Relaxed surfaces of NdNiSb (F-43m)

Miller indices refer to the conventional cell with roughly a = 6.5 Å. A slab's termination, or an adsorbate's site, needn't be the most stable one. Unless it was free, the lattice is the bulk crystal's, which may come from another functional.

A (100) slab (10 Nd, 10 Ni and 10 Sb atoms), relaxed in r2SCAN:
30
Lattice="6.4872 0 0 0 6.4872 0 0 0 31.738" pbc="T T F"
Ni 1.622 4.865 8.364
Nd 6.405 0.082 9.382
Nd 3.326 3.161 9.382
Sb 0.022 3.266 9.404
Sb 3.221 6.465 9.404
Ni 1.622 1.622 11.027
Ni 4.865 4.865 11.027
Sb 6.477 0.01 12.612
Sb 3.254 3.233 12.612
Nd 0.011 3.254 12.638
Nd 3.233 6.477 12.638
Ni 4.865 1.622 14.238
Ni 1.622 4.865 14.255
Nd 0 0 15.869
Sb 3.245 0 15.869
Nd 3.244 3.244 15.869
Sb 6.486 3.244 15.869
Ni 1.622 1.622 17.483
Ni 4.865 4.865 17.5
Nd 3.233 0.011 19.1
Nd 0.011 3.233 19.1
Sb 3.254 3.254 19.126
Sb 6.477 6.477 19.126
Ni 4.865 1.622 20.711
Ni 1.622 4.865 20.711
Sb 3.221 0.022 22.334
Sb 0.022 3.221 22.334
Nd 3.326 3.326 22.356
Nd 6.405 6.405 22.356
Ni 1.622 1.622 23.374

A (100) slab (5 Nd, 5 Ni and 5 Sb atoms), relaxed in r2SCAN with the first 6 atoms held:
15
Lattice="4.5872 0 0 0 4.5872 0 0 0 30.1162" pbc="T T F"
Nd 0 0 12.625
Sb 2.294 2.294 12.625
Ni 0 2.294 14.247
Sb 0 0 15.869
Nd 2.294 2.294 15.869
Ni 2.294 0 17.491
Ni 0 2.294 8.25
Sb 0 0 9.323
Nd 2.294 2.294 9.434
Ni 2.294 0 11.047
Nd 0 0 19.095
Sb 2.294 2.294 19.127
Ni 0 2.294 20.716
Sb 0 0 22.311
Nd 2.294 2.294 22.359

A (110) slab (7 Nd, 7 Ni and 7 Sb atoms), relaxed in r2SCAN:
21
Lattice="4.5872 0 0 0 6.4872 0 0 0 29.2815" pbc="T T F"
Sb 0 3.16 7.729
Nd 0 6.439 7.739
Ni 2.294 1.642 8.021
Ni 0 4.967 9.997
Sb 2.294 6.468 10.011
Nd 2.294 3.251 10.063
Nd 0 0.013 12.335
Ni 2.294 1.614 12.369
Sb 0 3.251 12.36
Nd 2.294 3.243 14.641
Ni 0 4.889 14.641
Sb 2.294 6.482 14.641
Nd 0 0.013 16.947
Ni 2.294 1.614 16.912
Sb 0 3.251 16.921
Nd 2.294 3.251 19.219
Ni 0 4.967 19.284
Sb 2.294 6.468 19.271
Ni 2.294 1.642 21.26
Nd 0 6.439 21.543
Sb 0 3.16 21.552

A (210) slab (20 Nd, 20 Ni and 20 Sb atoms), relaxed in r2SCAN:
60
Lattice="6.4872 0 0 0 14.5059 0 0 0 30.0259" pbc="T T F"
Ni 4.952 1.779 8.245
Sb 3.332 14.349 8.413
Sb 6.371 7.125 8.488
Nd 0.139 14.424 8.497
Nd 3.14 7.359 8.583
Ni 1.533 5.166 9.48
Ni 4.847 12.352 9.471
Sb 0.069 2.915 9.839
Nd 3.26 2.859 9.93
Nd 0.085 10.042 9.852
Sb 3.335 10.178 9.929
Ni 1.598 0.706 10.67
Ni 4.804 7.975 10.674
Sb 3.232 5.799 11.379
Nd 6.452 5.786 11.416
Sb 0.051 12.997 11.358
Nd 3.274 13.048 11.415
Ni 4.793 3.614 12.121
Ni 1.573 10.857 12.072
Nd 6.473 1.448 12.793
Sb 3.235 1.457 12.833
Nd 3.227 8.715 12.847
Sb 6.475 8.713 12.814
Ni 1.613 6.54 13.573
Ni 4.875 13.789 13.593
Sb 6.473 4.338 14.297
Nd 3.225 4.353 14.295
Nd 0.007 11.598 14.283
Sb 3.254 11.601 14.317
Ni 1.602 2.163 14.996
Ni 4.846 9.441 15.03
Sb 0.01 0.003 15.709
Nd 3.25 0.006 15.743
Sb 3.23 7.267 15.729
Nd 6.468 7.252 15.731
Ni 1.632 12.321 16.433
Ni 4.857 5.065 16.453
Sb 3.232 2.892 17.212
Nd 6.471 2.889 17.179
Sb 6.478 10.148 17.193
Nd 3.229 10.157 17.233
Ni 1.55 7.991 17.905
Ni 4.817 0.747 17.954
Nd 3.208 5.819 18.61
Sb 6.475 5.805 18.647
Nd 0.031 13.063 18.611
Sb 3.295 13.114 18.668
Ni 1.561 3.63 19.352
Ni 4.842 10.899 19.356
Sb 0.091 1.426 20.097
Nd 0.016 8.745 20.096
Nd 3.328 1.562 20.174
Sb 3.313 8.69 20.187
Ni 4.777 6.439 20.546
Ni 1.603 13.758 20.554
Nd 6.384 4.246 21.443
Sb 3.128 4.48 21.538
Nd 3.383 11.686 21.529
Sb 0.088 11.761 21.613
Ni 1.709 9.826 21.781

A (310) slab (10 Nd, 10 Ni and 10 Sb atoms), relaxed in r2SCAN:
30
Lattice="6.4872 0 0 0 10.2572 0 0 0 24.7515" pbc="T T F"
Nd 6.393 0.067 7.819
Sb 3.138 10.097 7.771
Ni 1.729 4.851 8.268
Nd 3.38 2.895 8.753
Sb 0.085 3.019 8.809
Ni 4.781 8.321 9.025
Sb 3.339 6.136 9.7
Ni 1.546 0.978 9.836
Nd 0.037 6.134 9.803
Ni 4.891 4.083 10.832
Sb 6.472 9.231 10.811
Nd 3.206 9.203 10.868
Nd 0 2.037 11.925
Sb 3.244 2.048 11.87
Ni 1.544 7.162 11.861
Nd 3.243 5.143 12.827
Ni 4.788 0.018 12.891
Sb 0 5.132 12.881
Ni 1.648 3.097 13.919
Sb 3.228 8.206 13.94
Nd 6.449 8.235 13.884
Nd 3.281 1.046 14.948
Ni 4.79 6.202 14.916
Sb 0.095 1.044 15.051
Ni 1.537 9.117 15.726
Sb 3.329 4.161 15.942
Nd 0.136 4.285 15.998
Ni 4.973 2.329 16.484
Nd 3.15 7.113 16.933
Sb 6.382 7.34 16.98
